Relaxed structures from a DFT study of an O vacancy holding one H in amorphous In-Ga-Zn oxide (In:Ga:Zn = 2:1:1)

They can include metastable forms and reference structures, such as a clean host or a free molecule. Learned potentials proposed many of the starting structures, and made any amorphous part.

A periodic cell (Ga18HIn36O98Zn18, charge +1), relaxed in r2SCAN:
171
Lattice="13.1053 0 0 0 13.1053 0 0 0 13.1053" pbc="T T T"
O 4.897 11.362 0.097
O 2.11 2.084 0.16
In 8.474 12.768 0.193
O 2.297 5.479 0.321
O 10.48 6.696 0.349
Zn 11.665 11.536 0.397
O 12.298 0.949 0.528
O 8.986 4.257 0.48
In 11.096 4.563 0.481
In 2.834 10.997 0.455
O 6.542 0.448 0.611
Ga 1.005 0.643 0.651
In 4.389 5.513 0.823
In 8.046 6.17 0.85
Ga 9.015 9.637 0.76
In 5.838 2.357 1.096
O 7.787 8.249 1.057
O 1.818 9.333 1.232
In 1.036 6.909 1.317
O 10.099 12.301 1.41
O 4.867 8.642 1.608
O 12.614 5.482 1.657
In 10.757 1.258 1.919
O 6.215 5.742 1.889
H 8.987 1.573 1.992
In 5.438 12.138 2.041
O 12.513 11.196 2.06
O 4.367 1.29 2.196
In 2.62 2.6 2.165
Ga 0.385 9.73 2.332
O 1.534 0.32 2.396
O 10.939 3.402 2.386
O 12.657 8.118 2.361
O 9.821 9.533 2.44
In 10.673 7.588 2.541
O 3.542 11.191 2.465
O 7.041 3.063 2.6
O 3.903 4.253 2.558
O 6.91 10.786 2.693
O 0.635 2.877 2.772
O 9.224 6.036 2.818
O 2.511 7.09 2.769
In 6.589 8.745 2.781
In 8.981 3.849 2.91
In 3.26 9.019 2.95
In 10.769 11.31 3.273
In 12.611 4.411 3.424
O 6.218 0.129 3.708
O 11.505 0.476 3.728
In 5.864 4.547 3.687
Zn 3.094 5.605 3.747
Zn 2.213 12.004 3.68
O 1.436 9.925 3.918
In 0.375 1.156 4.003
Ga 4.471 1.168 4.105
Zn 7.22 1.668 4.057
O 2.745 2.08 4.311
Zn 7.475 11.74 4.284
O 4.764 9.157 4.433
O 6.935 7.679 4.494
O 9.318 11.954 4.598
O 8.935 2.124 4.728
O 7.822 4.628 4.73
O 10.338 7.839 4.724
O 4.706 5.828 4.816
O 3.81 12.675 4.815
O 5.496 2.568 4.883
In 8.61 6.59 4.927
O 1.683 5.021 4.999
O 11.895 10.457 5.029
Zn 10.064 0.573 5.13
O 11.577 5.047 5.056
O 1.036 12.665 5.232
Ga 0.319 9.382 5.312
Ga 5.111 7.545 5.395
Zn 4.7 10.888 5.386
Ga 2.003 3.247 5.528
O 0.232 2.637 5.596
O 0.317 7.528 5.604
Zn 10.352 9.54 5.763
O 6.455 11.481 5.995
O 3.135 7.712 6.133
Ga 1.811 6.465 6.201
In 11.515 6.816 6.306
In 8.258 3.336 6.375
In 12.053 3.814 6.693
In 2.764 12.854 6.671
Zn 4.911 2.55 6.801
In 12.767 12.118 6.779
O 10.938 0.204 6.877
O 9.501 6.278 6.873
O 0.72 10.188 6.948
O 3.49 10.918 6.876
O 2.954 2.928 7.01
O 5.838 7.353 7.051
O 9.217 10.284 7.095
O 10.128 3.274 7.274
Ga 7.456 10.788 7.329
O 6.876 2.07 7.361
Zn 6.343 0.193 7.462
O 11.152 8.559 7.453
In 2.568 9.193 7.507
O 4.458 0.638 7.673
O 1.089 0.281 7.85
O 2.095 5.414 7.87
O 12.33 5.542 7.919
Zn 5.793 5.661 7.875
O 7.519 4.654 7.964
Zn 10.736 1.722 8.16
O 7.83 12.39 8.23
O 0.983 7.924 8.33
O 4.959 3.961 8.351
In 9.931 12.073 8.4
Ga 8.978 5.626 8.517
O 12.471 2.753 8.625
Ga 3.096 3.937 8.632
Zn 5.551 8.474 8.578
O 11.94 11.381 8.638
In 9.45 8.799 8.721
In 12.638 9.369 8.736
O 7.09 9.613 8.671
Ga 0.787 6.225 8.905
Ga 0.805 1.635 9.043
Zn 6.67 3.159 9.045
O 3.85 9.161 9.139
Zn 3.651 0.634 9.446
O 8.387 7.182 9.398
O 2.411 2.39 9.604
O 10.097 0.794 9.702
O 5.553 6.666 9.683
O 9.338 10.62 9.888
In 11.722 4.26 9.972
O 9.778 4.824 9.965
O 2.677 12.092 9.951
O 11.196 8.634 10.242
Ga 3.766 10.641 10.187
O 0.775 9.9 10.438
O 5.4 11.412 10.397
O 3.282 4.639 10.534
O 0.166 5.502 10.471
O 0.199 0.902 10.604
O 7.684 2.774 10.595
O 2.385 7.098 10.561
In 7.379 10.717 10.602
Ga 8.591 1.211 10.73
Ga 4.067 6.346 10.73
Ga 7.074 7.116 10.729
In 0.699 11.978 10.762
O 4.538 1.312 11.024
Zn 10.786 10.485 11.092
O 7.554 12.863 11.176
Ga 1.725 8.617 11.35
O 6.653 8.822 11.303
Zn 8.574 4.252 11.554
In 11.527 1.164 11.656
In 3.3 2.831 11.703
Zn 1.563 5.62 11.725
O 11.811 11.995 11.659
O 3.253 9.668 11.835
O 11.542 3.377 11.869
O 7.568 5.879 11.919
In 5.543 12.894 11.876
In 11.537 7.876 12.153
O 9.549 1.203 12.353
O 4.711 6.882 12.361
O 0.486 7.706 12.458
In 5.21 8.931 12.749
O 8.08 10.803 12.795
O 1.439 12.245 12.767
O 10.672 9.652 12.9
O 4.803 3.603 12.988

A periodic cell (Ga18HIn36O98Zn18, charge +1), relaxed in HSE06:
171
Lattice="13.1053 0 0 0 13.1053 0 0 0 13.1053" pbc="T T T"
O 4.864 11.421 0.119
O 2.11 2.101 0.188
In 8.478 12.785 0.197
O 2.315 5.506 0.3
O 10.509 6.707 0.34
Zn 11.631 11.506 0.412
O 12.305 0.988 0.54
O 8.988 4.285 0.479
In 11.092 4.581 0.462
In 2.837 11.002 0.477
O 6.553 0.451 0.618
Ga 1.004 0.659 0.681
In 4.393 5.466 0.803
In 8.028 6.179 0.834
Ga 9.003 9.644 0.759
In 5.817 2.331 1.108
O 7.802 8.244 1.082
O 1.811 9.351 1.237
In 1.037 6.899 1.298
O 10.094 12.321 1.421
O 12.655 5.436 1.601
O 4.864 8.669 1.595
In 10.772 1.262 1.938
O 6.212 5.718 1.864
H 9.009 1.606 1.962
In 5.436 12.123 2.05
O 12.496 11.167 2.068
O 4.352 1.292 2.205
In 2.609 2.596 2.197
O 12.639 8.096 2.326
Ga 0.375 9.706 2.341
O 1.512 0.333 2.427
O 10.922 3.42 2.366
O 9.828 9.547 2.425
O 3.897 4.249 2.546
In 10.651 7.612 2.533
O 3.537 11.185 2.483
O 7.032 3.061 2.578
O 6.89 10.774 2.705
O 0.641 2.881 2.835
In 8.96 3.864 2.842
O 9.228 6.045 2.797
O 2.479 7.106 2.769
In 6.575 8.747 2.775
In 3.25 9.018 2.941
In 10.771 11.307 3.277
In 12.581 4.415 3.377
O 6.211 0.123 3.699
O 11.513 0.494 3.735
In 5.863 4.542 3.67
Zn 3.097 5.618 3.726
Zn 2.207 12.008 3.692
O 1.421 9.906 3.92
In 0.372 1.161 4.046
Zn 7.208 1.675 4.041
Ga 4.469 1.163 4.108
O 2.753 2.082 4.327
Zn 7.471 11.731 4.29
O 4.747 9.139 4.421
O 6.942 7.679 4.473
O 9.321 11.941 4.587
O 8.915 2.093 4.74
O 7.832 4.617 4.692
O 10.328 7.827 4.713
O 4.721 5.84 4.777
O 3.804 12.681 4.829
O 5.492 2.571 4.868
In 8.607 6.579 4.896
O 1.725 5.02 5.008
O 11.631 5.044 5.042
O 11.883 10.422 5.017
Zn 10.063 0.558 5.135
Ga 0.313 9.38 5.322
O 1.026 12.662 5.258
Ga 5.119 7.542 5.383
Zn 4.692 10.873 5.392
Ga 2.01 3.251 5.539
O 0.321 7.529 5.643
O 0.257 2.616 5.653
Zn 10.353 9.523 5.783
O 6.455 11.444 5.996
Ga 1.823 6.454 6.197
O 3.133 7.706 6.158
In 8.273 3.337 6.349
In 11.51 6.809 6.283
In 12.054 3.809 6.679
In 2.768 12.841 6.677
Zn 4.914 2.565 6.8
O 9.509 6.238 6.823
In 12.781 12.119 6.817
O 10.95 0.183 6.881
O 3.453 10.902 6.855
O 2.972 2.949 7.016
O 5.827 7.363 7.043
O 0.705 10.178 6.96
O 9.206 10.259 7.114
O 10.141 3.246 7.232
O 6.874 2.088 7.337
Ga 7.452 10.784 7.345
Zn 6.347 0.209 7.454
O 11.145 8.527 7.47
In 2.552 9.183 7.515
O 4.453 0.627 7.679
O 1.105 0.276 7.867
O 7.536 4.66 7.936
O 2.084 5.415 7.874
O 12.321 5.536 7.886
Zn 5.812 5.674 7.881
Zn 10.748 1.712 8.152
O 7.84 12.401 8.195
O 4.963 3.98 8.361
O 0.983 7.935 8.396
In 9.92 12.071 8.393
Ga 8.991 5.637 8.484
O 12.467 2.755 8.637
Ga 3.1 3.942 8.639
Zn 5.538 8.485 8.569
O 11.904 11.35 8.62
In 9.47 8.818 8.745
In 12.633 9.367 8.745
O 7.063 9.639 8.699
Ga 0.746 6.212 8.866
Zn 6.692 3.17 9.022
Ga 0.8 1.635 9.052
O 3.84 9.193 9.13
O 8.396 7.197 9.365
Zn 3.644 0.64 9.454
O 2.401 2.398 9.611
O 10.084 0.78 9.681
O 5.564 6.681 9.689
O 9.797 4.838 9.926
O 9.321 10.629 9.897
In 11.725 4.251 9.978
O 2.681 12.095 9.983
Ga 3.77 10.648 10.205
O 11.199 8.653 10.256
O 0.168 5.493 10.445
O 5.402 11.402 10.442
O 3.289 4.629 10.548
O 0.772 9.921 10.457
O 0.185 0.89 10.603
O 7.71 2.772 10.571
O 2.429 7.113 10.595
In 7.373 10.713 10.631
Ga 8.596 1.2 10.718
Ga 4.087 6.329 10.736
Ga 7.093 7.134 10.711
In 0.726 11.987 10.82
O 4.518 1.299 11.047
Zn 10.794 10.51 11.079
O 7.544 12.869 11.178
Ga 1.727 8.624 11.341
O 6.662 8.818 11.337
Zn 8.581 4.262 11.525
In 11.537 1.162 11.676
In 3.298 2.819 11.716
Zn 1.577 5.634 11.696
O 11.83 12 11.682
O 3.261 9.669 11.849
O 11.518 3.383 11.864
O 7.613 5.907 11.898
In 5.546 12.901 11.89
In 11.547 7.906 12.166
O 9.558 1.182 12.331
O 4.751 6.839 12.364
O 0.486 7.718 12.45
In 5.175 8.882 12.733
O 8.08 10.825 12.81
O 1.458 12.267 12.803
O 10.653 9.663 12.889
O 4.811 3.572 12.985

A periodic cell (Ga18In36O99Zn18), relaxed in r2SCAN:
171
Lattice="13.1053 0 0 0 13.1053 0 0 0 13.1053" pbc="T T T"
O 4.912 11.312 0.132
O 2.136 2.115 0.216
O 2.303 5.522 0.315
O 10.487 6.713 0.333
Zn 11.698 11.513 0.401
In 8.492 12.997 0.411
O 12.352 0.999 0.508
O 8.966 4.313 0.455
In 11.096 4.59 0.455
In 2.838 10.993 0.481
O 6.423 0.464 0.628
Ga 1.042 0.66 0.668
In 8.019 6.246 0.847
Ga 9.004 9.755 0.786
In 4.39 5.564 0.864
In 5.734 2.377 1.095
O 7.787 8.334 1.056
In 1.036 6.915 1.326
O 1.84 9.323 1.254
O 10.216 12.304 1.43
O 12.615 5.478 1.645
O 4.872 8.639 1.641
O 8.831 1.467 1.947
O 6.214 5.798 1.924
In 10.89 1.248 1.978
O 12.574 11.193 2.061
In 5.433 12.142 2.081
In 2.598 2.602 2.249
O 4.337 1.309 2.272
O 10.913 3.395 2.338
O 1.532 0.336 2.424
O 12.656 8.118 2.368
O 9.842 9.568 2.442
Ga 0.413 9.718 2.362
In 10.659 7.616 2.524
O 3.542 11.196 2.495
O 6.892 3.093 2.605
O 3.878 4.272 2.57
In 8.88 3.786 2.657
O 0.591 2.871 2.8
O 9.226 6.046 2.763
O 2.509 7.092 2.784
In 6.597 8.743 2.809
O 6.9 10.792 2.75
In 3.271 9.015 2.982
In 10.821 11.324 3.279
In 12.545 4.404 3.407
Zn 7.655 1.364 3.497
O 6.242 0.157 3.734
Zn 2.257 12.051 3.705
O 11.557 0.453 3.8
In 5.842 4.514 3.758
Zn 3.092 5.614 3.776
O 1.454 9.915 3.947
In 0.419 1.173 4.077
Ga 4.58 1.232 4.169
Zn 7.481 11.721 4.346
O 2.692 2.07 4.381
O 6.971 7.69 4.525
O 4.782 9.176 4.456
O 9.342 11.89 4.623
O 7.857 4.587 4.66
O 10.329 7.855 4.708
O 8.926 1.993 4.787
O 4.709 5.869 4.827
O 3.858 12.726 4.841
In 8.637 6.531 4.877
O 5.377 2.697 4.987
O 1.702 5.038 5.042
O 11.901 10.454 5.039
O 11.575 5.084 5.051
Zn 10.082 0.519 5.184
Ga 0.324 9.397 5.335
O 1.069 12.651 5.266
Ga 5.144 7.568 5.41
Zn 4.699 10.912 5.4
O 0.206 2.663 5.642
Ga 1.985 3.27 5.587
O 0.321 7.544 5.627
Zn 10.318 9.566 5.745
O 6.451 11.489 6.037
O 3.133 7.743 6.147
Ga 1.819 6.489 6.222
In 8.17 3.243 6.28
In 11.508 6.853 6.299
In 11.986 3.834 6.687
In 2.784 12.892 6.686
In 12.791 12.136 6.822
O 10.966 0.204 6.916
Zn 4.865 2.585 6.862
O 9.502 6.308 6.851
O 3.482 10.941 6.881
O 0.718 10.205 6.973
O 2.887 2.932 7.096
O 5.827 7.387 7.08
O 9.211 10.295 7.117
O 10.056 3.293 7.248
O 6.839 2.072 7.414
Ga 7.454 10.806 7.378
Zn 6.334 0.207 7.48
O 11.149 8.587 7.455
In 2.569 9.216 7.522
O 4.445 0.657 7.726
O 1.1 0.317 7.868
O 7.494 4.659 7.899
O 2.089 5.452 7.896
O 12.304 5.562 7.922
Zn 5.787 5.689 7.895
Zn 10.681 1.762 8.154
O 7.839 12.417 8.241
O 4.937 4.002 8.389
O 0.979 7.948 8.354
In 9.938 12.09 8.421
Ga 8.958 5.61 8.462
O 12.439 2.779 8.628
Zn 5.554 8.515 8.597
Ga 3.077 3.979 8.682
In 9.445 8.81 8.729
O 7.092 9.644 8.728
O 11.95 11.398 8.676
In 12.631 9.385 8.751
Ga 0.754 6.246 8.899
Ga 0.792 1.681 9.044
Zn 6.685 3.194 9.042
O 3.847 9.186 9.151
O 8.378 7.181 9.366
Zn 3.629 0.667 9.49
O 10.081 0.809 9.688
O 2.383 2.435 9.662
O 5.557 6.715 9.711
O 9.752 4.835 9.934
O 9.342 10.639 9.907
O 2.672 12.101 9.947
In 11.703 4.295 9.965
O 11.186 8.652 10.244
Ga 3.762 10.656 10.212
O 5.398 11.408 10.438
O 0.151 5.537 10.476
O 0.765 9.919 10.46
O 0.197 0.924 10.6
O 7.681 2.803 10.599
O 3.274 4.686 10.564
O 2.395 7.135 10.585
Ga 8.581 1.224 10.733
Ga 7.095 7.175 10.725
In 7.411 10.792 10.678
Ga 4.076 6.39 10.767
In 0.709 12.003 10.769
O 4.479 1.309 11.095
Zn 10.798 10.523 11.096
O 7.507 12.924 11.172
Ga 1.721 8.643 11.371
O 6.726 8.873 11.367
Zn 8.546 4.29 11.534
In 11.537 1.184 11.658
In 3.278 2.873 11.736
Zn 1.564 5.652 11.718
O 11.844 12.009 11.672
O 3.248 9.687 11.85
O 11.549 3.414 11.858
O 7.582 5.935 11.917
In 5.531 12.893 11.908
In 11.531 7.911 12.157
O 9.575 1.232 12.313
O 4.727 6.934 12.391
O 0.476 7.737 12.475
In 5.24 8.983 12.786
O 1.487 12.274 12.77
O 10.652 9.681 12.895
O 8.107 11.002 12.893
O 4.793 3.676 12.974

A periodic cell (Ga18HIn36O98Zn18, charge -1), relaxed in r2SCAN:
171
Lattice="13.1053 0 0 0 13.1053 0 0 0 13.1053" pbc="T T T"
O 4.87 11.438 0.111
O 2.16 2.159 0.203
O 2.383 5.537 0.288
O 6.531 0.586 0.445
O 8.922 4.397 0.419
O 10.474 6.688 0.376
O 12.335 0.939 0.509
In 11.074 4.545 0.459
In 2.79 11.068 0.457
Ga 1.031 0.718 0.599
Zn 11.816 12.107 0.594
In 8.564 13.095 0.614
In 8.11 6.486 0.711
In 4.48 5.584 0.827
In 5.782 2.462 1.027
O 7.726 8.537 0.989
Ga 8.977 10.043 0.986
O 1.813 9.354 1.212
In 1.034 6.878 1.299
O 9.97 11.845 1.398
O 12.696 5.369 1.536
O 4.846 8.593 1.587
O 6.37 5.676 1.842
In 5.408 12.219 2.006
O 12.577 11.234 2.108
H 8.791 0.995 2.232
In 2.674 2.539 2.245
O 4.492 1.29 2.25
Ga 0.384 9.727 2.333
O 1.635 0.378 2.354
O 12.669 8.098 2.358
O 7.028 10.836 2.36
O 10.736 3.546 2.464
O 4.006 4.225 2.523
In 10.655 7.726 2.541
O 3.555 11.204 2.473
O 7.053 2.99 2.566
In 8.765 4.22 2.58
O 9.775 9.583 2.64
O 9.115 6.298 2.768
O 2.507 7.052 2.756
In 6.567 8.796 2.77
O 0.704 2.902 2.887
In 3.23 8.999 2.915
Zn 7.677 1.32 3.43
In 12.585 4.434 3.355
In 10.863 11.432 3.353
O 6.31 0.045 3.698
Zn 3.147 5.57 3.714
Zn 2.334 12.055 3.723
In 5.883 4.446 3.76
O 11.582 0.31 3.884
O 1.45 9.886 3.915
In 0.414 1.104 3.982
Zn 7.53 11.511 4.101
Ga 4.693 1.208 4.199
In 10.621 2.106 4.231
O 2.909 2.087 4.343
O 4.76 9.14 4.333
O 6.944 7.683 4.45
O 7.917 4.586 4.666
O 10.381 7.869 4.748
O 9.315 11.579 4.75
O 4.76 5.842 4.787
In 8.632 6.629 4.93
O 3.962 12.72 4.891
O 5.603 2.626 5.044
O 1.805 4.98 5.015
O 11.703 5.137 5.048
O 8.691 1.584 5.059
O 11.972 10.505 5.111
O 1.175 12.655 5.232
Ga 5.154 7.576 5.347
Ga 0.362 9.384 5.349
Zn 4.755 10.867 5.396
Ga 2.074 3.198 5.557
O 0.403 7.527 5.607
O 6.633 10.782 5.638
O 0.331 2.555 5.685
Zn 10.321 9.618 5.713
Zn 9.228 13.042 5.981
O 3.193 7.704 6.127
Ga 1.879 6.443 6.174
In 8.056 3.218 6.335
In 11.574 6.865 6.297
In 12.028 3.78 6.619
In 2.87 12.87 6.736
O 9.536 6.362 6.849
In 12.828 12.101 6.76
Zn 4.958 2.435 6.949
O 3.541 10.9 6.858
O 10.941 0.059 7.012
O 5.852 7.453 7.027
O 0.783 10.19 6.984
O 3.01 2.846 7.06
O 10.039 3.209 7.104
Ga 7.561 10.769 7.156
O 9.303 10.169 7.251
O 11.317 8.613 7.416
In 2.598 9.176 7.496
O 8.117 12.526 7.611
O 6.857 2.092 7.655
O 1.118 0.32 7.819
O 2.093 5.394 7.841
Zn 5.722 5.756 7.833
O 4.541 0.567 7.912
O 7.457 4.733 7.851
O 12.303 5.508 7.909
Zn 10.658 1.721 8.107
Zn 6.495 0.306 8.353
O 4.934 4.06 8.37
Ga 8.901 5.703 8.428
O 1.041 7.894 8.356
Zn 5.526 8.623 8.505
O 12.38 2.751 8.575
Ga 3.079 3.94 8.637
O 6.846 9.988 8.622
In 10.095 12 8.63
In 9.681 8.732 8.794
In 12.711 9.332 8.831
O 12.147 11.404 8.803
Ga 0.758 6.189 8.861
Ga 0.729 1.652 9.021
Zn 6.631 3.381 9.141
O 8.271 7.307 9.238
O 3.801 9.176 9.173
Zn 3.47 0.622 9.554
O 2.317 2.442 9.634
O 5.511 6.762 9.643
O 10.03 0.839 9.691
In 11.667 4.318 9.883
O 9.724 4.916 9.867
O 2.506 12.059 9.938
O 9.332 10.573 9.964
O 11.28 8.284 10.128
Ga 3.623 10.645 10.229
O 7.193 0.002 10.323
O 0.24 5.374 10.416
O 3.292 4.693 10.513
In 7.291 10.79 10.537
O 5.256 11.389 10.504
O 0.077 0.916 10.56
O 7.659 2.912 10.65
Ga 7.037 7.242 10.641
O 0.725 9.872 10.575
Ga 8.488 1.283 10.666
Ga 4.066 6.408 10.739
O 2.385 7.144 10.659
In 0.462 11.96 10.711
O 4.395 1.318 11.102
O 6.655 8.922 11.291
Zn 8.585 4.383 11.508
Ga 1.682 8.614 11.487
In 11.453 1.257 11.726
In 3.263 2.93 11.711
Zn 1.564 5.624 11.718
Zn 10.133 10.935 11.684
O 11.63 12.103 11.748
O 11.395 3.433 11.79
O 7.657 6.063 11.827
In 5.559 12.946 11.824
O 3.225 9.681 11.896
In 11.437 7.953 12.142
O 9.387 1.186 12.274
O 4.813 6.926 12.338
O 0.4 7.669 12.494
O 8.223 11.255 12.564
In 5.211 9.005 12.748
O 1.393 12.28 12.721
O 4.84 3.719 12.891
O 10.404 9.526 12.936

A periodic cell (Ga18HIn36O98Zn18, charge -1), relaxed in HSE06:
171
Lattice="13.1053 0 0 0 13.1053 0 0 0 13.1053" pbc="T T T"
O 4.762 11.65 0.148
O 2.166 2.159 0.226
O 2.363 5.492 0.262
O 6.575 0.63 0.407
O 8.893 4.43 0.395
In 11.049 4.563 0.411
O 10.492 6.687 0.351
O 12.34 0.942 0.507
In 2.781 11.088 0.484
Ga 1.03 0.728 0.625
Zn 11.821 12.109 0.612
In 8.572 13.093 0.613
In 8.085 6.476 0.704
In 4.443 5.53 0.839
In 5.787 2.442 1.043
O 7.788 8.519 1.027
Ga 9.026 10.033 0.976
O 1.816 9.374 1.21
In 1.029 6.82 1.291
O 9.966 11.846 1.406
O 12.694 5.325 1.501
O 4.864 8.711 1.55
O 6.341 5.688 1.83
In 5.382 12.217 2.037
O 12.567 11.19 2.11
H 8.781 0.996 2.229
O 4.491 1.301 2.261
In 2.666 2.534 2.274
O 10.709 3.536 2.333
O 12.672 8.056 2.328
Ga 0.379 9.689 2.33
O 1.612 0.401 2.385
O 6.99 10.842 2.386
O 3.998 4.216 2.537
In 10.655 7.717 2.533
O 3.534 11.198 2.509
O 7.059 3.005 2.555
In 8.774 4.208 2.554
O 9.825 9.58 2.625
O 2.573 7.039 2.666
In 6.57 8.808 2.744
O 9.133 6.276 2.753
In 3.228 9.002 2.894
O 0.721 2.913 2.953
In 12.477 4.364 3.291
In 10.874 11.424 3.359
Zn 7.659 1.335 3.452
O 6.297 0.05 3.696
In 5.888 4.447 3.749
Zn 3.159 5.591 3.724
Zn 2.326 12.086 3.733
O 11.584 0.285 3.883
O 1.432 9.826 3.913
In 0.392 1.117 4.026
Zn 7.513 11.506 4.12
Ga 4.687 1.216 4.204
In 10.625 2.085 4.247
O 4.749 9.12 4.317
O 2.918 2.091 4.359
O 6.967 7.71 4.428
O 7.92 4.58 4.649
O 10.376 7.858 4.735
O 9.312 11.558 4.739
O 4.796 5.863 4.762
In 8.631 6.621 4.895
O 3.96 12.732 4.903
O 5.603 2.636 5.026
O 1.875 4.99 5.048
O 11.764 5.152 5.021
O 8.685 1.568 5.074
O 11.972 10.487 5.129
O 1.163 12.655 5.249
Ga 5.182 7.584 5.335
Ga 0.361 9.372 5.362
Zn 4.745 10.851 5.394
Ga 2.085 3.206 5.566
O 0.364 2.544 5.744
O 0.409 7.523 5.655
Zn 10.32 9.604 5.723
O 6.621 10.789 5.668
Zn 9.241 13.018 5.973
Ga 1.892 6.438 6.198
O 3.196 7.701 6.163
In 8.081 3.223 6.326
In 11.566 6.855 6.274
In 12.005 3.767 6.568
In 2.873 12.854 6.736
O 9.536 6.322 6.796
O 3.508 10.886 6.836
In 12.835 12.083 6.781
Zn 4.962 2.45 6.941
O 10.952 0.043 7.013
O 5.847 7.472 7.026
O 0.779 10.175 6.996
O 3.031 2.866 7.065
O 10.035 3.219 7.132
Ga 7.56 10.762 7.177
O 9.293 10.147 7.262
O 11.309 8.574 7.438
In 2.586 9.169 7.511
O 6.854 2.106 7.629
O 8.125 12.517 7.608
O 1.133 0.297 7.833
O 7.465 4.741 7.837
Zn 5.736 5.772 7.839
O 4.535 0.557 7.906
O 2.078 5.395 7.863
O 12.284 5.486 7.872
Zn 10.67 1.71 8.099
Zn 6.507 0.319 8.339
O 4.931 4.085 8.389
Ga 8.917 5.705 8.394
O 1.038 7.898 8.412
Zn 5.514 8.645 8.502
O 12.375 2.749 8.568
Ga 3.076 3.94 8.642
In 10.09 12.001 8.626
O 6.826 10.02 8.651
Ga 0.704 6.179 8.825
In 9.699 8.749 8.816
In 12.708 9.331 8.84
O 12.124 11.38 8.788
Ga 0.717 1.646 9.011
Zn 6.641 3.384 9.121
O 8.291 7.317 9.208
O 3.796 9.225 9.171
Zn 3.457 0.653 9.542
O 2.29 2.45 9.63
O 10.013 0.823 9.671
O 5.514 6.777 9.655
O 9.741 4.945 9.843
In 11.66 4.301 9.862
O 9.318 10.587 9.963
O 2.522 12.083 9.989
O 11.281 8.328 10.155
O 7.179 0.011 10.324
Ga 3.637 10.671 10.254
O 0.197 5.404 10.399
O 0.056 0.901 10.542
O 3.279 4.678 10.528
O 7.687 2.912 10.622
Ga 7.063 7.255 10.61
O 0.74 9.888 10.582
In 7.289 10.794 10.573
O 5.271 11.366 10.604
Ga 8.491 1.274 10.664
Ga 4.078 6.372 10.745
O 2.428 7.163 10.696
In 0.481 11.965 10.754
O 4.4 1.363 11.072
O 6.654 8.909 11.309
Zn 8.573 4.403 11.478
Ga 1.691 8.625 11.49
In 11.463 1.252 11.736
In 3.258 2.929 11.733
Zn 1.553 5.645 11.682
Zn 10.15 10.937 11.673
O 11.384 3.427 11.768
O 7.67 6.093 11.809
O 11.646 12.103 11.759
In 5.543 13.002 11.826
O 3.239 9.692 11.917
In 11.464 7.957 12.151
O 9.405 1.154 12.258
O 4.805 6.861 12.359
O 0.418 7.672 12.5
O 8.243 11.243 12.573
In 5.154 8.911 12.69
O 1.377 12.287 12.756
O 4.835 3.687 12.916
O 10.439 9.531 12.924
